Relaxed structures from a DFT study of gaseous Mo(NtBu)2(NMe2); name: bis(tert-butylimido)(dimethylamido)molybdenum

They can include metastable forms and fragments. An ion may have rearranged or come apart. Learned potentials proposed many of the starting structures.

The neutral form of Mo(NtBu)2(NMe2) (10 C, 24 H, 1 Mo and 3 N atoms, doublet), relaxed in ωB97X-D3(BJ):
38
pbc="F F F"
Mo 0.517 -0.857 0.735
C -3.383 -1.916 0.022
C -2.392 -0.835 -0.434
C -2.149 -0.94 -1.946
C -2.921 0.56 -0.073
N -1.145 -1.037 0.27
H -2.989 -2.918 -0.207
H -3.548 -1.85 1.109
H -4.354 -1.797 -0.487
H -1.726 -1.925 -2.197
H -1.436 -0.167 -2.27
H -3.089 -0.808 -2.506
H -3.074 0.642 1.014
H -3.881 0.756 -0.578
H -2.198 1.332 -0.378
C 1.967 0.184 -2.704
C 1.925 0.975 -1.389
C 0.908 2.12 -1.486
C 3.318 1.527 -1.054
N 1.517 0.083 -0.326
H 0.972 -0.226 -2.934
H 2.285 0.831 -3.539
H 2.674 -0.656 -2.623
H -0.09 1.724 -1.723
H 0.846 2.658 -0.527
H 1.199 2.836 -2.272
H 3.291 2.08 -0.102
H 3.672 2.209 -1.844
H 4.042 0.703 -0.953
C -0.073 -1.052 3.682
N 0.904 -0.751 2.645
C 2.11 -0.143 3.186
H -0.979 -1.489 3.24
H -0.36 -0.138 4.235
H 0.341 -1.772 4.412
H 1.875 0.792 3.729
H 2.817 0.093 2.378
H 2.609 -0.829 3.896

The cation of Mo(NtBu)2(NMe2) (10 C, 24 H, 1 Mo and 3 N atoms, charge +1, singlet), relaxed in ωB97X-D3(BJ):
38
pbc="F F F"
Mo 0.645 -1.449 0.46
C -3.374 -1.783 0.194
C -2.334 -0.713 -0.167
C -2.332 -0.437 -1.674
C -2.572 0.574 0.636
N -1.035 -1.229 0.239
H -3.183 -2.717 -0.355
H -3.358 -1.997 1.273
H -4.38 -1.427 -0.074
H -2.091 -1.35 -2.239
H -1.599 0.341 -1.93
H -3.326 -0.09 -1.992
H -2.576 0.367 1.716
H -3.548 1.002 0.363
H -1.793 1.321 0.421
C 1.025 1.92 -1.069
C 1.854 0.693 -1.466
C 3.355 0.983 -1.335
C 1.508 0.215 -2.882
N 1.53 -0.377 -0.532
H 1.239 2.218 -0.032
H 1.275 2.764 -1.73
H -0.051 1.716 -1.163
H 3.602 1.318 -0.316
H 3.949 0.085 -1.565
H 3.645 1.778 -2.038
H 2.092 -0.68 -3.145
H 1.747 1.005 -3.609
H 0.438 -0.023 -2.966
C 2.162 -0.073 2.61
N 0.996 -0.879 2.241
C -0.03 -0.871 3.286
H 2.923 -0.104 1.822
H 2.601 -0.47 3.54
H 1.859 0.973 2.786
H 0.394 -1.283 4.216
H -0.892 -1.482 2.993
H -0.365 0.162 3.481

The anion of Mo(NtBu)2(NMe2) (10 C, 24 H, 1 Mo and 3 N atoms, charge -1, singlet), relaxed in ωB97X-D3(BJ):
38
pbc="F F F"
Mo 0.326 0.016 0.917
C -2.46 -0.582 -1.509
C -2.373 -1.238 -0.121
C -3.635 -0.897 0.691
C -2.252 -2.764 -0.278
N -1.22 -0.752 0.582
H -2.514 0.512 -1.395
H -1.549 -0.813 -2.083
H -3.343 -0.931 -2.075
H -3.7 0.194 0.831
H -3.577 -1.362 1.688
H -4.554 -1.249 0.187
H -1.333 -3.005 -0.834
H -3.121 -3.188 -0.813
H -2.178 -3.238 0.714
C 1.833 0.054 -2.635
C 1.651 1.246 -1.68
C 0.601 2.213 -2.251
C 2.994 1.982 -1.514
N 1.214 0.767 -0.4
H 0.876 -0.479 -2.747
H 2.185 0.379 -3.631
H 2.56 -0.656 -2.209
H -0.36 1.689 -2.368
H 0.443 3.046 -1.548
H 0.912 2.622 -3.23
H 2.872 2.825 -0.814
H 3.373 2.371 -2.476
H 3.745 1.295 -1.089
C 2.339 0.593 3.124
N 1.071 0.004 2.762
C 0.411 -0.605 3.894
H 2.816 1.046 2.243
H 3.039 -0.164 3.542
H 2.218 1.386 3.895
H 1.029 -1.413 4.344
H -0.549 -1.043 3.586
H 0.208 0.136 4.699
